Relaxed crystal structures

Ba2Ni3N2 (Cmce), relaxed in r2SCAN+rVV10:
{"group": "Cmce", "cell": {"a": 7.059, "b": 10.275, "c": 7.329}, "sites": [["Ba", "8f", 0, 0.3303, 0.0903], ["Ni", "8e", 0.25, 0.0735, 0.25], ["Ni", "4a", 0, 0, 0], ["N", "8f", 0, 0.0718, 0.2314]]}

Ni6InTe2 (Cmcm), relaxed in r2SCAN+rVV10:
{"group": "Cmcm", "cell": {"a": 5.297, "b": 19.13, "c": 5.304}, "sites": [["In", "4c", 0, 0.2493, 0.25], ["Ni", "4c", 0, 0.7499, 0.25], ["Ni", "16h", 0.2526, 0.3448, 0.0034], ["Ni", "4c", 0, 0.4405, 0.25], ["Te", "4c", 0, 0.9331, 0.25], ["Te", "4c", 0, 0.5717, 0.25]]}

Ni11In2Te4 (Amm2), relaxed in r2SCAN+rVV10:
{"group": "Amm2", "cell": {"a": 5.27, "b": 5.269, "c": 19.275}, "sites": [["In", "2a", 0, 0, 0], ["In", "2b", 0.5, 0, 0.5015], ["Ni", "2b", 0.5, 0, 0], ["Ni", "2a", 0, 0, 0.5002], ["Ni", "8f", 0.2488, 0.2488, 0.0952], ["Ni", "8f", 0.2529, 0.2488, 0.9059], ["Ni", "2a", 0, 0, 0.194], ["Te", "2b", 0.5, 0, 0.1815], ["Te", "2a", 0, 0, 0.6814], ["Te", "2b", 0.5, 0, 0.821], ["Te", "2a", 0, 0, 0.324]]}
